Relaxed point defects in MgAgGaTe3 (I-42d)

Each is one defect in a periodic cell, named by the atoms that it adds and removes. Nearby atoms may have rearranged, and its site needn't be the most stable one. Unless it was free, the lattice is the bulk crystal's, which may come from another functional.

One interstitial Te atom (Ag16Ga16Mg16Te49, charge -1, atomic moments summing to 0.6 μB), loosely relaxed in r2SCAN:
97
Lattice="-12.8055 0 0 -6.4028 -12.8055 0 3.2014 3.2014 18.5431" pbc="T T T"
Mg -16.017 -9.597 0.03
Mg -9.608 -9.601 0.044
Mg -12.795 -6.353 0.036
Mg -0.029 -0.049 0.029
Te -6.489 -3.145 0.394
Te -14.491 -11.427 1.535
Te -4.734 -7.758 1.529
Te -14.553 -4.808 1.546
Te -11.078 -1.581 1.553
Te -7.918 -11.162 1.662
Te -11.296 -8.042 1.665
Te -8.401 -5.234 1.85
Te -4.429 -1.184 1.86
Ag -12.802 -3.211 3.035
Ag -12.916 -9.778 3.095
Ag -6.288 -9.43 3.084
Ga -3.172 -6.366 3.122
Ag -6.432 -3.238 3.129
Ga -9.63 -0.04 3.124
Ga -9.852 -6.646 3.39
Ga -2.939 0.216 3.373
Te -17.532 -11.198 4.603
Te -14.481 -8.009 4.61
Te -4.695 -4.793 4.641
Te -8.111 -1.615 4.641
Te -11.089 -11.151 4.745
Te -11.281 -4.853 4.744
Te -1.512 -1.565 4.744
Te -8.114 -8.084 4.761
Ga -16.003 -9.61 6.066
Ga -9.637 -3.249 6.076
Ga -3.165 -3.158 6.079
Ag -6.394 -6.395 6.193
Ag -6.397 -0.031 6.191
Ga -9.611 -9.617 6.257
Ag -12.913 -6.471 6.327
Ag 0.097 0.079 6.319
Te -14.469 -11.103 7.617
Te -4.731 -8.124 7.627
Te -8.078 -4.706 7.636
Te -1.737 -4.686 7.699
Te -11.076 -1.715 7.679
Te -4.711 -1.701 7.653
Te -8.088 -11.136 7.766
Te -11.132 -8.082 7.755
Mg -12.816 -3.18 9.242
Mg -6.387 -3.218 9.239
Mg -12.821 -9.632 9.278
Mg -6.398 -9.584 9.284
Mg -9.594 -6.357 9.3
Mg -3.234 -6.432 9.268
Mg -9.567 0.009 9.25
Mg -3.218 -0.037 9.342
Te -7.881 -1.535 10.839
Te 1.519 1.523 10.838
Te -14.317 -7.942 10.861
Te -7.889 -7.894 10.886
Te -4.929 -4.91 10.875
Te -11.328 -4.844 10.868
Te -1.47 -1.537 10.913
Te -4.933 1.513 10.911
Ag -9.596 -9.596 12.289
Ag -16.077 -9.547 12.31
Ag -9.524 -3.263 12.291
Ag -3.215 -3.233 12.289
Ga -12.814 -6.4 12.396
Ga 0.055 0.006 12.429
Ga -6.409 -6.398 12.482
Ga -6.442 -0.02 12.451
Te -11.177 -7.881 13.843
Te -4.84 -1.582 13.838
Te -11.086 -1.52 13.825
Te -8.109 1.51 13.84
Te -1.544 1.561 13.823
Te -1.626 -4.92 13.854
Te -4.824 -7.923 13.959
Te -7.985 -4.875 13.961
Ag -13.045 -9.395 15.2
Ag -12.558 -3.402 15.211
Ga -3.177 -0.019 15.192
Ga -9.565 -6.45 15.418
Ga -3.237 -6.358 15.419
Ga -9.606 -0.005 15.427
Ag -6.405 -9.633 15.534
Ag -6.387 -3.191 15.542
Te -4.815 1.705 16.408
Te -1.548 -1.712 16.455
Te -8.12 -7.996 17.001
Te -14.556 -7.908 16.958
Te -11.056 -4.907 16.957
Te -4.673 -4.816 17.014
Te -8.045 -1.473 16.985
Te 1.634 1.45 16.993
Mg -3.201 -2.876 18.495
Mg -6.125 0.038 18.487
Mg -0.34 -0.019 18.502
Mg -3.22 2.922 18.502

One interstitial Ag atom (Ag17Ga16Mg16Te48, charge +1), relaxed in r2SCAN:
97
Lattice="-12.8055 0 0 -6.4028 -12.8055 0 3.2014 3.2014 18.5431" pbc="T T T"
Mg -16.008 -9.604 0.02
Mg -9.608 -9.607 0.018
Mg -12.803 -6.395 0.022
Mg -0.009 -0.01 0.022
Ag -6.411 -3.201 0.167
Te -14.491 -11.322 1.621
Te -8.081 -11.303 1.638
Te -11.134 -7.91 1.636
Te -4.724 -7.89 1.618
Te -8.168 -4.988 1.611
Te -14.498 -4.906 1.621
Te -11.119 -1.502 1.62
Te -4.643 -1.415 1.605
Ag -12.806 -3.206 3.044
Ag -6.4 -3.204 2.98
Ag -12.818 -9.619 3.064
Ag -6.39 -9.6 3.063
Ga -3.212 -6.399 3.19
Ga -9.601 -0.01 3.191
Ga -9.677 -6.478 3.296
Ga -3.135 0.067 3.297
Te -17.54 -11.213 4.638
Te -14.473 -7.996 4.633
Te -4.753 -4.789 4.622
Te -8.052 -1.619 4.617
Te -11.15 -11.191 4.678
Te -8.053 -8.02 4.674
Te -11.166 -4.798 4.663
Te -1.641 -1.612 4.663
Ga -16.002 -9.606 6.088
Ga -9.597 -9.607 6.142
Ga -9.587 -3.208 6.096
Ga -3.219 -3.2 6.101
Ag -12.823 -6.414 6.243
Ag -6.388 -6.389 6.23
Ag -6.419 -0.021 6.227
Ag 0.017 0.002 6.239
Te -14.483 -11.098 7.649
Te -4.716 -8.113 7.648
Te -8.072 -11.11 7.675
Te -11.125 -8.103 7.674
Te -8.084 -4.702 7.661
Te -1.7 -4.698 7.656
Te -11.109 -1.716 7.653
Te -4.728 -1.706 7.663
Mg -12.814 -9.602 9.275
Mg -6.393 -9.598 9.278
Mg -9.607 -6.396 9.288
Mg -3.207 -6.41 9.277
Mg -12.805 -3.208 9.26
Mg -6.41 -3.201 9.278
Mg -9.602 0.004 9.263
Mg -3.203 -0.005 9.278
Te -14.302 -7.923 10.896
Te -7.897 -7.921 10.888
Te -11.321 -4.88 10.896
Te -4.915 -4.887 10.887
Te -7.916 -1.525 10.889
Te -1.491 -1.526 10.881
Te -4.912 1.52 10.884
Te 1.51 1.524 10.888
Ag -15.992 -9.613 12.332
Ag -9.613 -9.601 12.307
Ag -9.624 -3.197 12.331
Ag -3.199 -3.211 12.304
Ga -6.412 -0.003 12.426
Ga 0.005 0.002 12.424
Ga -12.813 -6.399 12.455
Ga -6.407 -6.402 12.453
Te -11.195 -7.933 13.904
Te -4.8 -7.944 13.899
Te -8.009 -4.859 13.9
Te -1.617 -4.867 13.912
Te -4.823 -1.564 13.876
Te -11.22 -1.528 13.912
Te -7.992 1.524 13.914
Te -1.582 1.559 13.879
Ga -3.204 -0.003 15.243
Ag -12.9 -9.497 15.43
Ga -9.59 -6.402 15.356
Ga -3.215 -6.411 15.358
Ag -12.709 -3.306 15.436
Ga -9.604 -0.006 15.356
Ag -6.389 -9.599 15.486
Ag -6.409 -3.214 15.486
Te -8.091 -7.917 16.915
Te -4.716 -4.898 16.918
Te -8.122 -1.539 16.912
Te -1.687 -1.543 16.858
Te -4.722 1.539 16.854
Te 1.721 1.529 16.912
Te -14.545 -7.897 16.968
Te -11.066 -4.914 16.965
Mg -9.6 -9.559 18.527
Mg -3.216 -3.249 18.53
Mg -6.457 -0.014 18.529
Mg 0.049 0.011 18.53

One interstitial Mg atom (Ag16Ga16Mg17Te48, charge +2), relaxed in r2SCAN:
97
Lattice="-12.8055 0 0 -6.4028 -12.8055 0 3.2014 3.2014 18.5431" pbc="T T T"
Mg -9.606 -3.205 0.015
Te -14.544 -4.948 1.549
Te -4.668 -1.454 1.549
Te -14.482 -11.33 1.615
Te -8.059 -11.281 1.581
Te -11.135 -7.879 1.615
Te -4.749 -7.93 1.578
Te -8.059 -4.888 1.643
Te -11.153 -1.519 1.639
Ag -12.805 -9.608 3.027
Ag -6.398 -9.61 3.051
Ag -12.876 -3.203 3.082
Ag -6.33 -3.205 3.083
Mg -3.205 -3.203 3.105
Ga -3.209 -6.576 3.184
Ga -9.614 -6.381 3.174
Ga -9.598 -0.027 3.17
Ga -3.192 0.169 3.187
Te -17.516 -11.193 4.6
Te -8.091 -8.021 4.596
Te -11.153 -4.794 4.631
Te -8.052 -1.608 4.63
Te -11.183 -11.179 4.662
Te -14.423 -8.03 4.661
Te -4.705 -4.872 4.738
Te -1.696 -1.537 4.734
Ga -15.999 -9.624 6.105
Ga -9.605 -9.586 6.104
Ga -9.599 -3.204 6.083
Ag -12.772 -6.405 6.226
Ag -6.433 -0.001 6.224
Ag -6.566 -6.535 6.338
Ga -3.199 -3.203 6.344
Ag 0.158 0.122 6.333
Te -8.091 -11.105 7.641
Te -4.71 -8.107 7.643
Te -14.488 -11.101 7.664
Te -11.116 -8.109 7.666
Te -14.436 -4.739 7.726
Te -8.094 -4.682 7.662
Te -11.113 -1.728 7.658
Te -4.768 -1.667 7.723
Mg -12.803 -9.603 9.283
Mg -6.406 -9.6 9.268
Mg -9.601 -6.402 9.294
Mg -3.217 -6.43 9.33
Mg -12.771 -3.191 9.334
Mg -6.438 -3.21 9.329
Mg -9.617 0.004 9.284
Mg -3.182 0.024 9.327
Te -14.292 -7.933 10.9
Te -7.896 -7.926 10.885
Te -11.3 -4.897 10.912
Te -4.92 -4.888 10.897
Te -7.924 -1.508 10.899
Te -1.489 -1.519 10.905
Te -4.911 1.528 10.894
Te 1.484 1.525 10.882
Ag -16.022 -9.603 12.311
Ag -9.605 -9.595 12.32
Ag -9.604 -3.208 12.336
Ag -3.201 -3.214 12.315
Ga -6.411 0.005 12.442
Ga -12.808 -6.409 12.465
Ga -6.411 -6.409 12.46
Ga -0.001 0.013 12.458
Te -11.205 -7.95 13.912
Te -4.802 -7.942 13.9
Te -7.999 -4.861 13.912
Te -1.603 -4.866 13.902
Te -4.823 -1.558 13.873
Te -11.208 -1.537 13.9
Te -1.607 1.549 13.904
Te -7.991 1.563 13.88
Ga -9.603 -6.405 15.336
Ga -3.201 -6.407 15.345
Ga -9.583 0.009 15.29
Ga -3.223 -0.015 15.289
Ag -12.801 -9.606 15.491
Ag -6.409 -9.592 15.469
Ag -12.793 -3.215 15.467
Ag -6.394 -3.209 15.49
Te -14.507 -7.922 16.914
Te -8.108 -7.923 16.916
Te -11.102 -4.889 16.916
Te -4.7 -4.897 16.92
Te -1.759 -1.564 16.86
Te -8.087 -1.483 16.893
Te -4.715 1.472 16.898
Te 1.758 1.555 16.864
Mg -0.004 0 18.258
Mg -9.707 -9.567 18.42
Mg -9.508 -3.24 18.42
Mg -12.79 -6.431 18.516
Mg -6.425 -6.379 18.52
Mg -3.241 -3.199 18.525
Mg -9.57 3.197 18.525

One interstitial Mg atom (Ag16Ga16Mg17Te48, charge +1, atomic moments summing to 0.6 μB), loosely relaxed in r2SCAN:
97
Lattice="-12.8055 0 0 -6.4028 -12.8055 0 3.2014 3.2014 18.5431" pbc="T T T"
Mg -9.61 -3.202 0.013
Te -7.998 -11.099 1.407
Te -4.66 -1.49 1.522
Te -14.481 -11.339 1.61
Te -11.137 -7.866 1.6
Te -4.731 -7.929 1.573
Te -14.562 -4.934 1.599
Te -8.076 -4.902 1.626
Te -11.156 -1.503 1.626
Ag -12.82 -9.584 3.008
Ag -6.394 -9.579 3.072
Ag -12.856 -3.158 3.138
Ag -6.364 -3.213 3.077
Mg -3.233 -3.166 3.132
Ga -3.073 0.283 3.103
Ga -3.254 -6.565 3.201
Ga -9.613 -6.393 3.181
Ga -9.603 -0.022 3.177
Te -17.535 -11.197 4.607
Te -11.197 -11.133 4.637
Te -14.451 -8.015 4.648
Te -8.103 -8.022 4.623
Te -11.153 -4.806 4.636
Te -8.05 -1.601 4.645
Te -4.717 -4.907 4.717
Te -1.76 -1.563 4.748
Ga -16.008 -9.626 6.099
Ga -9.65 -9.587 6.1
Ga -9.599 -3.21 6.089
Ag -12.781 -6.413 6.231
Ag -6.377 -0.003 6.226
Ag -6.559 -6.539 6.347
Ag 0.119 0.076 6.308
Ga -3.075 -3.294 6.41
Te -8.105 -11.108 7.625
Te -14.492 -11.109 7.653
Te -11.117 -8.095 7.686
Te -4.718 -8.125 7.656
Te -8.084 -4.678 7.67
Te -11.125 -1.743 7.666
Te -4.737 -1.71 7.732
Te -14.408 -4.889 7.89
Mg -12.806 -9.608 9.266
Mg -6.421 -9.623 9.255
Mg -9.595 -6.395 9.291
Mg -12.77 -3.224 9.345
Mg -6.426 -3.192 9.326
Mg -9.627 0.002 9.272
Mg -3.194 0.014 9.306
Mg -3.234 -6.507 9.408
Te -14.275 -7.985 10.943
Te -7.884 -7.922 10.873
Te -11.275 -4.902 10.93
Te -4.932 -4.895 10.907
Te -7.941 -1.51 10.896
Te -1.485 -1.517 10.895
Te -4.902 1.536 10.884
Te 1.476 1.518 10.882
Ag -16.043 -9.623 12.332
Ag -9.587 -9.585 12.312
Ag -3.198 -3.211 12.304
Ag -9.61 -3.194 12.366
Ga -6.418 0.015 12.413
Ga -12.789 -6.423 12.459
Ga -6.419 -6.406 12.466
Ga -0.008 0.007 12.459
Te -4.825 -1.537 13.849
Te -11.189 -7.95 13.912
Te -4.805 -7.934 13.906
Te -8.01 -4.873 13.922
Te -1.593 -4.875 13.875
Te -11.215 -1.528 13.914
Te -7.995 1.549 13.88
Te -1.605 1.547 13.904
Ga -3.192 -6.393 15.336
Ga -9.592 0.018 15.31
Ga -3.222 -0.02 15.29
Ga -9.606 -6.413 15.357
Ag -6.418 -3.166 15.449
Ag -12.785 -9.628 15.468
Ag -6.411 -9.586 15.474
Ag -12.796 -3.24 15.459
Te -4.688 -4.831 16.85
Te -1.753 -1.58 16.844
Te -14.477 -7.916 16.869
Te -8.122 -7.934 16.928
Te -11.095 -4.881 16.93
Te -8.105 -1.483 16.902
Te -4.706 1.47 16.897
Te 1.747 1.553 16.883
Mg -0.029 -0.009 18.274
Mg -6.427 -6.303 18.432
Mg -15.965 -9.564 18.503
Mg -12.785 -6.44 18.509
Mg -9.547 -3.201 18.468
Mg -3.237 -3.201 18.526
Mg -3.267 3.186 18.469

One interstitial Ga atom (Ag16Ga17Mg16Te48, charge +3), relaxed in r2SCAN:
97
Lattice="-12.8055 0 0 -6.4028 -12.8055 0 3.2014 3.2014 18.5431" pbc="T T T"
Mg -16.009 -9.604 0.024
Mg -9.611 -9.608 0.017
Mg -12.809 -6.409 0.028
Mg 0.002 0.003 0.025
Ga -6.403 -3.208 0.219
Te -8.174 -4.974 1.491
Te -4.64 -1.433 1.492
Te -14.487 -11.293 1.65
Te -8.122 -11.338 1.637
Te -11.089 -7.875 1.643
Te -4.726 -7.919 1.649
Te -14.475 -4.932 1.653
Te -11.141 -1.475 1.656
Ag -6.408 -3.203 2.849
Ag -12.798 -9.583 3.074
Ag -6.404 -9.644 3.071
Ag -12.806 -3.207 3.055
Ga -3.225 -6.404 3.211
Ga -9.584 -0.006 3.214
Ga -9.703 -6.521 3.4
Ga -3.096 0.111 3.4
Te -17.535 -11.229 4.648
Te -14.475 -7.986 4.64
Te -4.787 -4.757 4.576
Te -8.018 -1.65 4.581
Te -11.162 -11.172 4.698
Te -8.025 -8.035 4.691
Te -11.148 -4.776 4.672
Te -1.657 -1.638 4.677
Ga -16.002 -9.606 6.098
Ga -9.548 -3.212 6.123
Ga -3.256 -3.207 6.125
Ga -9.59 -9.601 6.182
Ag -12.814 -6.408 6.241
Ag -6.372 -6.364 6.226
Ag -6.427 -0.04 6.219
Ag 0.012 -0.011 6.24
Te -14.481 -11.109 7.636
Te -4.714 -8.101 7.637
Te -1.707 -4.703 7.636
Te -11.099 -1.718 7.638
Te -8.055 -11.114 7.68
Te -11.132 -8.096 7.68
Te -8.071 -4.715 7.677
Te -4.745 -1.701 7.672
Mg -12.802 -3.219 9.243
Mg -12.827 -9.603 9.274
Mg -6.369 -9.595 9.281
Mg -9.614 -6.396 9.305
Mg -3.204 -6.41 9.279
Mg -6.423 -3.192 9.3
Mg -9.607 0.009 9.26
Mg -3.203 -0.003 9.27
Te -14.303 -7.921 10.908
Te -7.893 -7.929 10.881
Te -11.33 -4.878 10.908
Te -4.909 -4.878 10.882
Te -7.946 -1.527 10.911
Te -1.489 -1.53 10.861
Te -4.91 1.521 10.875
Te 1.53 1.531 10.912
Ag -9.623 -9.592 12.286
Ag -3.185 -3.209 12.283
Ag -15.947 -9.634 12.361
Ga -6.406 -6.399 12.425
Ag -9.676 -3.171 12.356
Ga -6.404 -0.006 12.394
Ga -0.013 0.006 12.393
Ga -12.818 -6.398 12.46
Te -11.184 -7.936 13.918
Te -4.797 -7.95 13.869
Te -8.021 -4.855 13.865
Te -1.633 -4.858 13.927
Te -4.83 -1.585 13.864
Te -11.274 -1.507 13.944
Te -7.94 1.51 13.949
Te -1.584 1.581 13.868
Ga -3.206 -0.005 15.144
Ga -9.59 -6.372 15.338
Ga -3.222 -6.436 15.339
Ga -9.604 -0.004 15.343
Ag -12.895 -9.481 15.43
Ag -12.708 -3.329 15.428
Ag -6.423 -3.235 15.448
Ag -6.384 -9.58 15.452
Te -8.069 -7.888 16.874
Te -4.747 -4.927 16.879
Te -8.153 -1.581 16.874
Te 1.751 1.571 16.875
Te -14.541 -7.891 16.976
Te -11.071 -4.917 16.98
Te -1.747 -1.458 16.981
Te -4.663 1.448 16.985
Mg -9.598 -9.417 18.513
Mg -3.219 -3.395 18.515
Mg -6.636 -0.016 18.525
Mg 0.224 0.013 18.523

Te in place of one Ag atom (Ag15Ga16Mg16Te49, charge +3), loosely relaxed in r2SCAN:
96
Lattice="-12.8055 0 0 -6.4028 -12.8055 0 3.2014 3.2014 18.5431" pbc="T T T"
Te -14.503 -11.302 1.621
Te -8.063 -11.278 1.574
Te -11.138 -7.911 1.575
Te -4.707 -7.911 1.633
Te -14.51 -4.904 1.627
Te -8.074 -4.896 1.571
Te -11.162 -1.537 1.576
Te -4.714 -1.506 1.621
Ag -12.808 -9.584 3.017
Ag -6.463 -9.544 3.023
Ag -12.765 -3.27 3.026
Ag -6.408 -3.222 3.018
Ga -9.601 -6.406 3.067
Ga -9.564 -0.119 3.06
Ga -3.252 0.112 3.07
Ga -3.206 -6.402 3.185
Te -17.457 -11.099 4.53
Te -1.753 -1.705 4.527
Te -11.177 -11.202 4.615
Te -14.46 -8.009 4.634
Te -8.071 -7.94 4.612
Te -11.135 -4.868 4.606
Te -4.749 -4.788 4.634
Te -8.035 -1.595 4.616
Ga -9.506 -3.318 5.948
Ga -9.692 -9.498 5.952
Ga -15.941 -9.513 6.206
Ag -12.793 -6.427 6.227
Ag -6.399 -6.386 6.223
Ga -3.258 -3.282 6.203
Ag -6.395 -0.001 6.228
Te 0.045 -0.005 6.252
Te -14.479 -11.118 7.66
Te -8.237 -10.941 7.722
Te -11.119 -8.128 7.67
Te -4.735 -8.072 7.68
Te -14.465 -4.733 7.672
Te -8.084 -4.686 7.667
Te -10.965 -1.856 7.721
Te -4.728 -1.694 7.666
Mg -12.814 -9.618 9.316
Mg -9.606 -6.403 9.303
Mg -6.398 -3.19 9.317
Mg -6.356 -9.55 9.362
Mg -3.2 -6.397 9.353
Mg -12.864 -3.249 9.366
Mg -3.259 -0.047 9.373
Mg -9.544 0.062 9.394
Te -14.291 -7.927 10.905
Te -7.916 -7.916 10.911
Te -11.301 -4.891 10.905
Te -4.921 -4.879 10.908
Te -7.886 -1.523 10.927
Te -1.487 -1.501 10.905
Te -4.915 1.526 10.921
Te 1.477 1.513 10.912
Ag -16.006 -9.604 12.332
Ag -9.606 -3.207 12.347
Ag -3.203 -3.2 12.33
Ag -9.608 -9.602 12.355
Ga -12.809 -6.405 12.483
Ga -6.41 -6.399 12.482
Ga -6.399 0.006 12.506
Ga -0.007 0.004 12.514
Te -11.209 -7.944 13.918
Te -4.805 -7.948 13.905
Te -8.007 -4.862 13.921
Te -1.598 -4.851 13.906
Te -11.206 -1.548 13.915
Te -4.795 -1.545 13.918
Te -8.006 1.552 13.92
Te -1.605 1.55 13.927
Ga -3.199 -6.402 15.337
Ga -9.603 -0.004 15.349
Ga -9.609 -6.405 15.358
Ga -3.196 -0.008 15.36
Ag -12.795 -9.612 15.499
Ag -6.396 -9.599 15.496
Ag -12.801 -3.208 15.497
Ag -6.398 -3.203 15.486
Te -14.512 -7.921 16.903
Te -8.12 -7.933 16.917
Te -11.102 -4.888 16.926
Te -4.685 -4.881 16.901
Te -8.122 -1.533 16.905
Te -1.702 -1.528 16.923
Te -4.684 1.516 16.922
Te 1.705 1.511 16.912
Mg -9.608 -9.603 18.521
Mg -3.205 -9.602 18.477
Mg -12.816 -6.405 18.494
Mg -6.412 -6.387 18.468
Mg -9.622 -3.19 18.515
Mg -3.191 -3.22 18.513
Mg -6.403 -0.019 18.47
Mg 0 0 18.497

Te in place of one Ag atom (Ag15Ga16Mg16Te49, charge +1), loosely relaxed in r2SCAN:
96
Lattice="-12.8055 0 0 -6.4028 -12.8055 0 3.2014 3.2014 18.5431" pbc="T T T"
Te -8.107 -11.362 1.617
Te -14.514 -11.321 1.608
Te -4.728 -7.951 1.632
Te -11.136 -7.911 1.562
Te -14.498 -4.894 1.618
Te -8.101 -4.924 1.574
Te -11.186 -1.552 1.617
Te -4.755 -1.517 1.572
Ag -12.82 -9.59 3.005
Ag -6.5 -9.605 3.022
Ag -6.41 -3.233 3
Ga -9.637 -6.405 3.114
Ag -12.96 -3.122 3.142
Ga -9.563 -0.133 3.086
Ga -3.215 -6.395 3.152
Ga -3.237 -0.074 3.162
Te -11.194 -11.225 4.57
Te -17.373 -11.063 4.567
Te -8.117 -7.989 4.613
Te -14.397 -7.925 4.599
Te -4.801 -4.858 4.598
Te -11.153 -4.78 4.57
Te -8.015 -1.606 4.625
Te -1.762 -1.549 4.741
Ga -9.732 -9.556 5.979
Ga -9.477 -3.342 5.976
Ga -3.278 -3.236 6.026
Ga -15.849 -9.47 6.144
Ag -6.388 -6.481 6.2
Ag -12.784 -6.316 6.218
Ag -6.366 0.004 6.232
Te 0.667 0.469 6.793
Te -11.173 -8.088 7.629
Te -8.046 -4.783 7.643
Te -1.73 -4.686 7.625
Te -4.777 -1.767 7.649
Te -14.439 -11.089 7.652
Te -8.274 -10.943 7.73
Te -4.689 -8.105 7.666
Te -10.817 -1.932 7.823
Mg -12.786 -9.599 9.305
Mg -6.37 -9.603 9.282
Mg -9.621 -6.436 9.276
Mg -3.203 -6.373 9.302
Mg -12.873 -3.245 9.278
Mg -6.454 -3.21 9.301
Mg -3.283 -0.073 9.272
Mg -9.567 0.11 9.342
Te -14.306 -7.92 10.89
Te -7.881 -7.919 10.881
Te -11.323 -4.891 10.875
Te -4.927 -4.871 10.9
Te -7.9 -1.492 10.913
Te -1.493 -1.503 10.86
Te -4.896 1.513 10.904
Te 1.472 1.534 10.938
Ag -16.002 -9.592 12.347
Ag -9.584 -9.597 12.32
Ag -9.619 -3.2 12.31
Ag -3.195 -3.191 12.309
Ga -12.813 -6.405 12.46
Ga -6.416 -6.394 12.464
Ga -6.393 -0.003 12.477
Ga -0.02 -0.005 12.48
Te -11.201 -7.943 13.897
Te -4.821 -7.942 13.91
Te -8.017 -4.852 13.905
Te -1.609 -4.863 13.899
Te -11.222 -1.551 13.906
Te -4.796 -1.55 13.914
Te -8.004 1.537 13.912
Te -1.614 1.532 13.924
Ga -3.21 -6.409 15.345
Ga -9.611 -0.009 15.346
Ga -9.607 -6.403 15.351
Ga -3.208 -0.016 15.369
Ag -12.796 -9.602 15.478
Ag -6.402 -9.618 15.499
Ag -12.813 -3.215 15.491
Ag -6.397 -3.215 15.49
Te -14.524 -7.938 16.903
Te -8.122 -7.931 16.913
Te -11.112 -4.897 16.923
Te -4.7 -4.904 16.922
Te -8.126 -1.538 16.904
Te -1.716 -1.543 16.927
Te -4.715 1.508 16.92
Te 1.706 1.502 16.919
Mg -12.83 -6.42 18.5
Mg -6.396 -6.437 18.524
Mg -9.634 -3.193 18.523
Mg -3.2 -3.238 18.535
Mg -6.428 -0.018 18.507
Mg -0.011 -0.012 18.517
Mg -3.219 3.196 18.509
Mg 3.192 3.198 18.518

Te in place of one Mg atom (Ag16Ga16Mg15Te49, charge +2), relaxed in r2SCAN:
96
Lattice="-12.8055 0 0 -6.4028 -12.8055 0 3.2014 3.2014 18.5431" pbc="T T T"
Mg -15.983 -9.57 0.041
Mg -3.229 -3.239 0.04
Te -12.8 -0.002 0.005
Mg -6.404 -0.001 0.005
Te -14.496 -11.316 1.615
Te -11.119 -7.907 1.621
Te -4.725 -7.883 1.607
Te -14.491 -4.934 1.606
Te -8.085 -4.902 1.621
Te -4.715 -1.493 1.613
Te -8.158 -11.193 1.812
Te -11.055 -1.616 1.809
Ag -12.824 -9.591 3.053
Ag -6.339 -9.53 3.135
Ag -12.88 -3.282 3.127
Ag -6.387 -3.213 3.055
Ga -9.602 -6.405 3.179
Ga -3.206 -6.407 3.2
Ga -3.266 -0.08 3.284
Ga -9.541 0.079 3.287
Te -11.157 -11.188 4.638
Te -14.463 -7.993 4.639
Te -11.133 -4.81 4.644
Te -4.74 -4.806 4.64
Te -8.049 -1.613 4.643
Te -17.542 -11.19 4.69
Te -8.072 -7.992 4.652
Te -1.659 -1.612 4.686
Ga -15.985 -9.574 6.126
Ga -9.599 -9.608 6.112
Ga -9.599 -3.208 6.111
Ga -3.208 -3.23 6.126
Ag -12.804 -6.402 6.227
Ag -6.394 -6.402 6.231
Ag -6.396 0 6.231
Ag 0.004 -0.002 6.258
Te -11.124 -8.108 7.647
Te -14.475 -11.098 7.653
Te -8.085 -11.1 7.661
Te -4.724 -8.103 7.665
Te -14.481 -4.709 7.666
Te -8.082 -4.704 7.652
Te -11.116 -1.714 7.66
Te -4.723 -1.71 7.652
Mg -12.793 -9.607 9.268
Mg -6.41 -9.596 9.273
Mg -9.616 -6.396 9.265
Mg -3.207 -6.401 9.278
Mg -12.808 -3.201 9.274
Mg -6.407 -3.199 9.266
Mg -9.598 0.003 9.267
Mg -3.196 -0.011 9.271
Te -14.298 -7.927 10.875
Te -7.918 -7.92 10.879
Te -11.309 -4.874 10.892
Te -4.91 -4.872 10.884
Te -7.901 -1.523 10.883
Te -1.498 -1.53 10.896
Te -4.89 1.52 10.881
Te 1.495 1.523 10.876
Ag -16.007 -9.605 12.292
Ag -9.603 -9.609 12.319
Ag -9.601 -3.2 12.319
Ag -3.206 -3.207 12.322
Ga -12.81 -6.404 12.418
Ga -6.434 -6.38 12.41
Ga -6.374 -0.018 12.412
Ga 0.003 0.005 12.421
Te -11.199 -7.927 13.887
Te -4.825 -7.935 13.85
Te -8 -4.852 13.911
Te -1.582 -4.857 13.9
Te -11.217 -1.543 13.897
Te -4.801 -1.543 13.908
Te -7.979 1.539 13.856
Te -1.602 1.526 13.897
Ga -9.604 -6.389 15.343
Ga -3.29 -6.336 15.257
Ga -9.514 -0.063 15.259
Ga -3.2 -0.014 15.348
Ag -12.726 -9.664 15.416
Ag -6.472 -9.535 15.416
Ag -12.797 -3.202 15.495
Ag -6.398 -3.197 15.49
Te -14.4 -7.853 16.724
Te 1.592 1.45 16.726
Te -8.131 -7.918 16.93
Te -11.108 -4.894 16.917
Te -4.686 -4.877 16.932
Te -8.122 -1.529 16.932
Te -1.695 -1.517 16.914
Te -4.677 1.511 16.934
Mg -6.437 -6.369 18.493
Mg -9.61 -3.233 18.54
Mg -3.195 -3.176 18.54
Mg -6.369 -0.041 18.496
